Relaxed structures from a DFT study of an O vacancy near the interface of monoclinic HfO2(001) on amorphous SiO2

They can include metastable forms and reference structures, such as a clean host or a free molecule. Learned potentials proposed many of the starting structures, and made any amorphous part.

A periodic cell (Hf50O177Si39, charge +1, net moment 1 μB), relaxed in HSE06:
266
Lattice="11.4649 0 0 0.1224 11.5557 0 0 0 26.6217" pbc="T T T"
O 0.605 4.108 0.128
O 2.877 8.618 0.107
O 8.031 8.79 0.099
O 3.412 11.318 0.062
O 10.473 1.905 0.154
O 1.15 6.706 0.179
O 6.138 4.147 0.309
O 2.777 2.288 0.543
O 9.629 5.234 0.475
O 0.587 9.284 0.501
O 7.451 0.266 0.603
O 5.517 7.009 0.732
Hf 5.693 11.401 0.651
Hf 3.618 6.791 0.962
Hf 10.025 9.04 0.989
Hf 0.783 2.203 1.27
Hf 7.717 4.453 1.284
Hf 9.115 0.782 1.421
Hf 4.704 3.174 1.402
Hf 2.414 10.086 1.557
Hf 0.169 5.6 1.651
Hf 6.846 8.005 1.696
O 1.186 0.294 1.773
O 8.299 2.665 1.83
O 3.624 4.912 1.767
O 5.871 9.74 1.877
O 10.594 7.331 1.96
O 5.463 1.433 2.348
O 10.13 10.66 2.387
O 7.759 6.157 2.455
O 0.913 3.754 2.58
O 3.304 8.34 2.567
O 8.627 8.661 2.728
O 10.819 1.717 2.76
O 6.301 4.005 2.835
O 1.68 6.267 2.837
O 3.856 10.948 2.776
O 3.552 2.85 3.234
O 10.331 5.111 3.228
O 8.146 0.538 3.281
O 1.255 9.724 3.262
O 5.892 7.573 3.476
Hf 7.152 2.277 3.707
Hf 2.631 4.608 3.723
Hf 9.489 6.96 3.724
Hf 0.347 11.542 3.677
Hf 4.843 9.347 3.753
Hf 3.976 1.041 4.038
Hf 8.666 10.287 4.12
Hf 10.864 3.34 4.185
Hf 6.32 5.683 4.192
Hf 1.783 7.931 4.152
O 1.941 0.783 4.405
O 8.86 3.026 4.512
O 4.33 5.383 4.486
O 11.231 7.562 4.544
O 6.66 10.014 4.463
O 5.868 1.307 5.032
O 10.55 10.552 5.045
O 1.318 3.636 5.119
O 8.225 5.928 5.114
O 3.657 8.254 5.161
O 11.167 1.464 5.345
O 4.386 10.723 5.342
O 6.613 3.773 5.387
O 2.078 6.076 5.416
O 8.962 8.379 5.371
O 3.604 2.038 5.897
O 1.369 8.968 5.916
O 8.285 11.293 5.926
O 10.503 4.378 5.959
O 5.964 6.59 6.047
Hf 1.604 1.733 6.301
Hf 10.859 8.614 6.349
Hf 6.286 10.954 6.307
Hf 8.486 4.048 6.361
Hf 3.936 6.352 6.391
Hf 9.91 0.415 6.728
Hf 5.323 2.747 6.728
Hf 0.782 5.059 6.805
Hf 7.706 7.345 6.806
Hf 3.116 9.652 6.757
O 2.146 11.439 7.039
O 8.978 2.231 7.135
O 4.374 4.528 7.141
O 6.722 9.118 7.102
O 11.323 6.851 7.229
O 10.885 10.267 7.641
O 6.212 1.04 7.657
O 1.657 3.343 7.718
O 8.576 5.646 7.769
O 4.007 7.951 7.768
O 4.79 10.51 7.929
O 0.111 1.278 7.951
O 7.027 3.614 7.993
O 2.456 5.906 8.038
O 9.361 8.184 8.026
O 8.835 0.075 8.519
O 4.285 2.424 8.534
O 2.015 9.294 8.504
O 11.164 4.702 8.617
O 6.674 7.029 8.677
Hf 7.917 1.864 8.912
Hf 5.674 8.8 8.949
Hf 1.096 11.106 8.883
Hf 3.331 4.2 8.983
Hf 10.238 6.507 9.074
Hf 4.706 0.591 9.293
Hf 0.165 2.886 9.384
Hf 7.104 5.2 9.447
Hf 9.384 9.82 9.368
Hf 2.498 7.548 9.464
O 2.711 0.253 9.664
O 7.396 9.536 9.724
O 9.643 2.431 9.869
O 5.1 4.884 9.86
O 0.536 7.093 9.921
O 11.265 10.132 10.201
O 6.592 0.841 10.254
O 2.029 3.178 10.307
O 8.972 5.376 10.397
O 4.436 7.734 10.387
O 0.472 0.989 10.549
O 7.346 3.287 10.532
O 5.144 10.226 10.513
O 2.842 5.6 10.635
O 9.702 7.919 10.712
O 4.322 1.619 11.064
O 2.121 8.826 11.104
O 8.976 10.946 11.135
O 11.259 3.861 11.252
Hf 2.325 1.206 11.534
O 6.721 6.107 11.5
Hf 9.224 3.616 11.594
Hf 4.715 5.915 11.632
Hf 7.068 10.456 11.607
Hf 0.123 8.246 11.71
Hf 6.133 2.195 11.799
Hf 10.761 11.53 11.836
Hf 3.864 9.46 11.904
Hf 1.561 4.587 12.034
O 3.027 11.132 12.337
Hf 8.411 7.021 12.376
O 7.524 8.749 12.36
O 5.014 3.855 12.487
O 1.469 6.868 12.575
O 11.018 9.829 12.704
O 9.638 1.648 12.796
O 2.546 2.886 12.847
O 7.211 0.668 12.878
O 7.617 3.067 13.04
O 4.017 7.689 12.987
O 9.355 4.936 13.084
O 5.462 10.508 13.085
O 0.694 0.642 13.153
O 10.482 7.065 13.154
O 3.289 5.378 13.269
Si 4.001 3.108 13.544
O 4.784 1.6 13.593
Si 8.251 1.702 13.649
O 0.474 4.772 13.644
Si 2.726 6.872 13.588
Si 10.593 5.582 13.924
Si 5.035 0.054 14.235
O 8.046 6.905 14.339
O 1.611 9.814 14.26
Si 0.825 11.268 14.467
O 3.902 3.514 15.057
O 2.327 7.401 15.063
O 10.786 10.991 15.057
O 3.92 11.055 15.066
O 8.198 1.684 15.27
O 6.134 0.26 15.385
O 10.43 5.411 15.523
Si 1.628 8.79 15.529
O 8.979 9.053 15.543
O 1.507 0.397 15.716
Si 8.193 7.633 15.751
O 11.549 8.617 15.937
Si 10.359 9.73 15.996
Si 6.89 1.393 16.236
Si 2.9 11.122 16.297
O 6.001 2.748 16.447
O 6.733 7.887 16.368
Si 4.606 3.588 16.494
O 2.457 9.595 16.675
O 4.757 5.165 16.785
O 8.938 6.814 16.964
Si 10.209 5.829 17.061
O 3.526 2.97 17.512
O 10.233 10.265 17.497
O 3.418 0.321 17.558
O 11.505 6.609 17.631
O 4.536 7.725 17.609
O 7.211 0.773 17.691
Si 6.048 8.322 17.745
Si 4.13 6.177 17.891
O 6.297 9.903 17.872
O 2.542 6.035 18.028
O 10.014 4.602 18.145
Si 3.08 1.688 18.363
O 1.506 1.692 18.689
Si 7.036 11.076 18.703
Si 1.151 6.359 18.764
O 6.616 7.667 19.13
Si 10.063 10.547 19.059
O 4.833 5.713 19.269
O 10.755 0.33 19.423
O 8.468 10.668 19.356
Si 10.7 4.318 19.613
O 3.98 1.727 19.686
O 0.643 5.119 19.67
O 1.311 7.659 19.692
Si 0.387 1.43 19.828
O 10.739 9.352 19.925
O 5.975 11.401 19.873
O 11.004 2.785 19.974
Si 6.077 6.422 19.999
O 7.282 5.375 20.197
Si 0.711 8.891 20.513
O 1.816 10.086 20.46
Si 4.823 0.782 20.673
O 9.741 4.82 20.82
O 1.184 0.969 21.187
Si 8.269 4.991 21.41
O 5.804 1.717 21.538
O 5.484 6.832 21.464
O 3.81 11.524 21.528
Si 2.211 11.214 21.565
O 5.173 4.214 21.976
O 7.702 3.617 22.111
O 0.519 8.493 22.08
Si 6.204 3.025 22.359
Si 5.039 5.723 22.549
O 8.271 6.239 22.476
O 1.766 10.601 23.021
O 3.55 5.883 23.108
Si 0.775 9.357 23.418
O 6.053 5.846 23.813
Si 7.471 6.591 23.841
O 6.004 2.552 23.907
O 10.842 9.91 23.989
O 7.243 8.122 24.261
O 10.104 0.798 24.368
O 1.573 4.937 24.357
O 11.103 3.176 24.515
Si 3.174 5.251 24.547
O 8.324 10.414 24.505
O 3.489 1.436 24.578
O 1.346 8.401 24.593
Si 9.835 10.832 24.815
Si 4.743 2.463 24.885
O 3.982 3.889 24.898
O 8.373 5.866 25.003
Si 11.04 1.729 25.248
Si 0.343 4.452 25.204
Si 7.346 9.382 25.292
O 1.094 1.211 25.669
O 3.46 6.248 25.719
O 6.001 10.133 25.729
Si 9.71 6.187 25.799
O 10.228 7.657 25.896
Si 2.743 1.111 25.981
Si 1.389 8.192 26.187
O 5.167 1.844 26.348
O 9.992 10.8 26.434

A periodic cell (Hf50O177Si39), relaxed in HSE06:
266
Lattice="11.4649 0 0 0.1224 11.5557 0 0 0 26.6217" pbc="T T T"
O 10.47 1.894 0.144
O 0.565 4.115 0.124
O 2.891 8.657 0.094
O 8.007 8.809 0.097
O 3.417 11.338 0.069
O 6.157 4.166 0.313
O 1.222 6.739 0.254
O 2.78 2.304 0.543
O 9.615 5.271 0.547
O 0.595 9.309 0.501
O 7.452 0.28 0.603
Hf 5.697 11.411 0.64
O 5.486 7.025 0.747
Hf 10.021 8.986 0.942
Hf 3.574 6.795 0.954
Hf 0.779 2.25 1.241
Hf 7.758 4.481 1.269
Hf 9.128 0.781 1.413
Hf 4.725 3.2 1.401
Hf 2.408 10.111 1.549
Hf 0.142 5.59 1.636
Hf 6.835 8.006 1.681
O 1.183 0.317 1.77
O 8.299 2.676 1.835
O 3.622 4.919 1.776
O 5.863 9.748 1.872
O 10.631 7.355 2.012
O 5.466 1.447 2.353
O 10.128 10.672 2.395
O 7.745 6.166 2.48
O 0.912 3.77 2.589
O 3.288 8.357 2.568
O 8.622 8.664 2.72
O 10.816 1.741 2.753
O 6.299 4.017 2.838
O 3.853 10.964 2.78
O 1.673 6.268 2.86
O 3.555 2.862 3.24
O 8.143 0.548 3.281
O 10.329 5.12 3.254
O 1.253 9.74 3.268
O 5.888 7.587 3.481
Hf 7.151 2.288 3.689
Hf 2.629 4.62 3.718
Hf 9.491 6.973 3.72
Hf 4.839 9.355 3.741
Hf 0.339 11.554 3.653
Hf 3.974 1.055 4.029
Hf 1.774 7.94 4.139
Hf 8.673 10.295 4.096
Hf 10.863 3.348 4.178
Hf 6.321 5.694 4.181
O 1.938 0.795 4.409
O 8.857 3.036 4.519
O 4.329 5.397 4.492
O 6.659 10.028 4.457
O 11.229 7.567 4.57
O 5.864 1.317 5.034
O 10.549 10.558 5.047
O 1.314 3.642 5.126
O 8.221 5.935 5.128
O 3.65 8.258 5.16
O 11.16 1.47 5.346
O 4.383 10.726 5.345
O 6.609 3.783 5.393
O 2.075 6.081 5.43
O 8.957 8.387 5.375
O 3.601 2.046 5.904
O 1.368 8.977 5.923
O 8.285 11.301 5.922
O 10.502 4.381 5.972
O 5.962 6.603 6.051
Hf 1.601 1.741 6.29
Hf 10.859 8.623 6.345
Hf 6.289 10.964 6.291
Hf 8.484 4.058 6.354
Hf 3.936 6.362 6.383
Hf 9.907 0.42 6.715
Hf 5.322 2.754 6.719
Hf 3.114 9.66 6.746
Hf 0.78 5.066 6.799
Hf 7.705 7.352 6.797
O 2.144 11.448 7.044
O 8.975 2.237 7.138
O 4.372 4.536 7.146
O 6.722 9.128 7.105
O 11.32 6.859 7.24
O 10.883 10.28 7.647
O 6.212 1.051 7.658
O 1.657 3.354 7.725
O 8.575 5.657 7.778
O 4.005 7.963 7.769
O 4.79 10.521 7.931
O 0.109 1.289 7.954
O 7.027 3.625 7.998
O 2.456 5.917 8.047
O 9.36 8.195 8.033
O 8.83 0.082 8.519
O 4.286 2.433 8.54
O 2.014 9.303 8.508
O 11.163 4.71 8.627
O 6.67 7.037 8.681
Hf 7.916 1.872 8.905
Hf 5.673 8.81 8.941
Hf 1.095 11.114 8.877
Hf 3.329 4.208 8.977
Hf 10.237 6.515 9.071
Hf 4.707 0.598 9.286
Hf 0.165 2.893 9.379
Hf 7.105 5.208 9.44
Hf 9.383 9.832 9.361
Hf 2.496 7.557 9.455
O 2.712 0.26 9.668
O 7.396 9.539 9.73
O 9.642 2.438 9.874
O 5.1 4.894 9.863
O 0.534 7.105 9.925
O 11.262 10.137 10.204
O 6.591 0.845 10.255
O 2.027 3.181 10.313
O 8.968 5.382 10.404
O 4.431 7.74 10.39
O 7.343 3.293 10.534
O 5.143 10.231 10.513
O 0.472 0.994 10.552
O 2.839 5.603 10.638
O 9.699 7.92 10.725
O 4.323 1.621 11.069
O 2.117 8.836 11.107
O 8.974 10.954 11.138
O 11.258 3.867 11.257
Hf 2.327 1.211 11.53
O 6.719 6.12 11.512
Hf 9.223 3.626 11.59
Hf 4.714 5.925 11.626
Hf 7.067 10.46 11.604
Hf 0.121 8.253 11.709
Hf 6.134 2.201 11.795
Hf 10.759 11.535 11.833
Hf 3.858 9.467 11.899
Hf 1.562 4.59 12.031
O 3.026 11.14 12.347
Hf 8.413 7.029 12.381
O 7.529 8.759 12.373
O 5.014 3.858 12.489
O 1.466 6.876 12.575
O 11.018 9.838 12.71
O 9.637 1.649 12.802
O 7.206 0.674 12.88
O 2.547 2.89 12.853
O 7.617 3.072 13.042
O 4.011 7.706 12.995
O 9.356 4.941 13.09
O 5.46 10.51 13.086
O 0.689 0.647 13.159
O 10.484 7.071 13.167
O 3.291 5.389 13.268
Si 4.004 3.111 13.546
O 4.782 1.603 13.604
Si 8.249 1.706 13.648
O 0.478 4.779 13.649
Si 2.723 6.88 13.586
Si 10.595 5.586 13.929
Si 5.034 0.054 14.235
O 1.607 9.814 14.266
O 8.052 6.916 14.355
Si 0.822 11.269 14.468
O 3.914 3.533 15.057
O 2.318 7.399 15.065
O 10.785 10.995 15.067
O 3.922 11.052 15.073
O 8.195 1.684 15.27
O 6.134 0.253 15.387
O 10.432 5.404 15.529
Si 1.622 8.788 15.532
O 8.972 9.067 15.564
O 1.508 0.394 15.719
Si 8.202 7.637 15.768
O 11.543 8.62 15.946
Si 10.358 9.739 16.009
Si 6.89 1.386 16.237
Si 2.898 11.117 16.3
O 6.747 7.872 16.406
O 5.998 2.737 16.454
Si 4.606 3.583 16.5
O 2.455 9.59 16.678
O 4.768 5.154 16.815
O 8.966 6.828 16.976
Si 10.227 5.829 17.068
O 3.518 2.957 17.503
O 10.242 10.276 17.51
O 3.413 0.311 17.566
O 0.071 6.598 17.625
O 4.546 7.716 17.634
O 7.215 0.766 17.692
Si 6.057 8.315 17.779
Si 4.148 6.167 17.924
O 6.301 9.899 17.889
O 2.561 6.021 18.06
O 10.024 4.612 18.162
Si 3.078 1.68 18.368
O 1.506 1.688 18.699
Si 7.038 11.077 18.714
Si 1.163 6.359 18.779
Si 10.067 10.553 19.073
O 6.613 7.675 19.174
O 4.854 5.71 19.299
O 10.753 0.338 19.441
O 8.472 10.671 19.366
Si 10.702 4.329 19.636
O 3.984 1.729 19.686
O 0.644 5.13 19.691
O 1.316 7.67 19.69
Si 0.39 1.435 19.846
O 10.744 9.356 19.934
O 5.978 11.41 19.881
O 11.012 2.793 19.983
Si 6.082 6.428 20.052
O 7.298 5.394 20.241
Si 0.717 8.895 20.525
O 1.817 10.094 20.466
Si 4.825 0.791 20.684
O 9.745 4.826 20.841
O 1.189 0.973 21.2
O 5.804 1.729 21.543
Si 8.28 4.995 21.457
O 5.477 6.834 21.508
O 3.812 11.529 21.533
Si 2.213 11.215 21.581
O 5.19 4.225 21.998
O 7.714 3.604 22.124
O 0.526 8.492 22.086
Si 6.211 3.03 22.38
O 8.285 6.223 22.532
Si 5.042 5.724 22.605
O 1.768 10.593 23.029
O 3.541 5.864 23.13
Si 0.774 9.349 23.434
O 6.007 2.546 23.919
O 6.068 5.837 23.854
Si 7.496 6.574 23.917
O 10.839 9.902 23.992
O 7.234 8.125 24.263
O 10.121 0.793 24.366
O 1.535 4.936 24.406
O 11.092 3.187 24.511
O 8.328 10.418 24.497
O 3.501 1.43 24.585
Si 3.117 5.231 24.566
O 1.345 8.392 24.603
Si 9.838 10.837 24.821
Si 4.741 2.47 24.896
O 3.977 3.888 24.903
O 8.394 5.894 25.081
Si 11.047 1.759 25.231
Si 0.185 4.575 25.195
Si 7.341 9.389 25.284
O 1.097 1.216 25.667
Si 9.875 6.075 25.733
O 3.468 6.24 25.717
O 6 10.157 25.71
Si 2.737 1.127 25.985
O 10.248 7.62 25.978
Si 1.397 8.208 26.203
O 5.176 1.858 26.357
O 9.986 10.792 26.438
